Relaxed structures: Al0.625Ga0.375N/Al0.75Ga0.25N on GaN(0001)

Each layer is strained to the substrate's lattice, and an alloy is one quasirandom cell.

A superlattice of the two layers (Al35Ga13N48), relaxed in r2SCAN:
96
Lattice="6.364 0 0 -3.182 5.5114 0 0 0 29.9781" pbc="T T T"
N 1.59 0.92 0.639
N 4.773 0.92 0.637
N 0 3.673 0.71
N 3.182 3.674 0.651
Al 0 1.825 1.223
Al 3.182 1.832 1.211
Al -1.597 4.602 1.218
Al 1.597 4.602 1.218
N 0 1.791 3.126
N 3.182 1.794 3.119
N -1.594 4.64 3.112
N 1.594 4.64 3.112
Al 1.592 0.924 3.72
Al 4.772 0.924 3.721
Ga 0 3.674 3.705
Ga 3.182 3.673 3.711
N 1.592 0.96 5.636
N 4.772 0.96 5.636
N 0 3.639 5.663
N 3.182 3.638 5.666
Al 0 1.835 6.23
Al 3.182 1.834 6.233
Ga -1.591 4.598 6.256
Ga 1.591 4.598 6.256
N 0 1.877 8.135
N 3.182 1.877 8.137
N -1.591 4.555 8.226
N 1.591 4.555 8.226
Ga 1.591 0.929 8.771
Ga 4.774 0.928 8.771
Al 0 3.667 8.779
Al 3.182 3.667 8.779
N 1.591 0.924 10.735
N 4.773 0.924 10.735
N 0 3.665 10.689
N 3.182 3.665 10.689
Al 0 1.838 11.283
Al 3.182 1.837 11.281
Al -1.591 4.589 11.254
Al 1.591 4.589 11.254
N 0 1.797 13.185
N 3.182 1.797 13.182
N -1.591 4.63 13.153
N 1.591 4.63 13.153
Al 1.592 0.918 13.764
Al 4.772 0.918 13.765
Ga 0 3.675 13.773
Ga 3.182 3.673 13.769
N 1.593 0.917 15.672
N 4.771 0.916 15.675
N 0 3.674 15.74
N 3.182 3.671 15.733
Al 0.001 1.824 16.252
Al 3.181 1.828 16.261
Al -1.594 4.601 16.264
Al 1.594 4.599 16.268
N 0.002 1.789 18.152
N 3.18 1.83 18.171
N -1.626 4.618 18.157
N 1.626 4.615 18.164
Al 1.591 0.916 18.75
Al 4.773 0.92 18.742
Ga -0.003 3.671 18.738
Al 3.185 3.671 18.732
N 4.774 0.956 20.644
N 3.219 3.654 20.633
N 1.591 0.915 20.662
N -0.035 3.654 20.692
Al 0.001 1.833 21.233
Al 3.182 1.84 21.22
Al -1.597 4.592 21.24
Ga 1.598 4.591 21.245
N 0 1.875 23.132
N 3.181 1.879 23.121
N -1.594 4.553 23.15
N 1.593 4.553 23.21
Ga 1.593 0.92 23.745
Al -0.007 3.672 23.749
Ga 4.77 0.927 23.753
Al 3.188 3.671 23.752
N 1.594 0.92 25.71
N 4.77 0.923 25.716
N -0.004 3.672 25.661
N 3.185 3.669 25.658
Al 0 1.84 26.245
Al -1.594 4.588 26.237
Al 1.593 4.588 26.229
Al 3.182 1.843 26.256
N 0 1.8 28.138
N -1.627 4.61 28.135
N 1.626 4.609 28.131
N 3.181 1.841 28.159
Al 1.591 0.919 28.715
Al 4.773 0.919 28.713
Ga 0 3.674 28.729
Al 3.181 3.674 28.724

A superlattice of the two layers (Al32Ga16N48), relaxed in r2SCAN:
96
Lattice="6.364 0 0 -3.182 5.5114 0 0 0 29.9781" pbc="T T T"
N -0.001 1.789 0.624
N 3.182 1.792 0.617
N -1.595 4.639 0.61
N 1.593 4.638 0.666
Al 1.591 0.923 1.219
Al 4.772 0.93 1.23
Ga -0.007 3.669 1.213
Ga 3.187 3.668 1.218
N 1.592 0.96 3.134
N 4.772 0.964 3.139
N -0.003 3.637 3.165
N 3.185 3.637 3.168
Al 0.001 1.835 3.731
Al 3.181 1.834 3.734
Ga 1.59 4.599 3.749
Ga -1.591 4.599 3.755
N 0.001 1.877 5.63
N 3.182 1.877 5.632
N -1.591 4.555 5.719
N 1.591 4.555 5.716
Ga 1.591 0.928 6.262
Ga 4.774 0.928 6.261
Al 0.001 3.667 6.27
Al 3.182 3.668 6.27
N 1.591 0.924 8.219
N 4.774 0.924 8.218
N 0.001 3.666 8.176
N 3.182 3.667 8.176
Al -1.59 4.59 8.739
Al 1.591 4.59 8.74
Al 0 1.838 8.763
Al 3.182 1.837 8.761
N -1.59 4.633 10.635
N 1.591 4.633 10.636
N 0 1.796 10.658
N 3.183 1.796 10.653
Al 1.593 0.923 11.238
Al 4.772 0.923 11.24
Ga 0.001 3.672 11.245
Ga 3.182 3.67 11.239
N 1.594 0.963 13.146
N 4.771 0.962 13.15
N 0.001 3.635 13.199
N 3.182 3.632 13.191
Al 0.001 1.823 13.752
Al 3.181 1.827 13.76
Ga -1.594 4.606 13.764
Ga 1.594 4.604 13.768
N 0.002 1.786 15.657
N 3.18 1.83 15.677
N -1.626 4.616 15.718
N 1.627 4.613 15.725
Al 1.592 0.921 16.27
Al 4.773 0.925 16.262
Ga -0.002 3.662 16.264
Al 3.185 3.664 16.263
N 1.591 0.919 18.18
N 4.774 0.96 18.162
N -0.034 3.651 18.213
N 3.218 3.651 18.157
Al 3.182 1.839 18.74
Al 0.001 1.833 18.754
Al -1.596 4.592 18.753
Ga 1.598 4.592 18.757
N 0 1.874 20.645
N 3.181 1.878 20.634
N -1.594 4.553 20.659
N 1.593 4.553 20.718
Ga 1.593 0.919 21.25
Ga 4.77 0.926 21.261
Al -0.007 3.673 21.256
Al 3.188 3.671 21.258
N 1.594 0.92 23.208
N 4.77 0.923 23.218
N -0.003 3.673 23.163
N 3.185 3.67 23.16
Al 0.001 1.84 23.741
Al -1.594 4.59 23.733
Al 1.593 4.588 23.731
Al 3.18 1.843 23.752
N 0.003 1.798 25.628
N 3.179 1.84 25.648
N -1.627 4.613 25.626
N 1.627 4.609 25.63
Al 1.591 0.92 26.209
Al 4.773 0.923 26.199
Ga -0.003 3.672 26.214
Al 3.184 3.672 26.212
N 1.591 0.92 28.114
N 4.773 0.964 28.094
N 3.218 3.652 28.109
N -0.035 3.652 28.166
Al 0.001 1.825 28.698
Al 3.181 1.832 28.687
Al -1.597 4.603 28.694
Ga 1.597 4.603 28.695
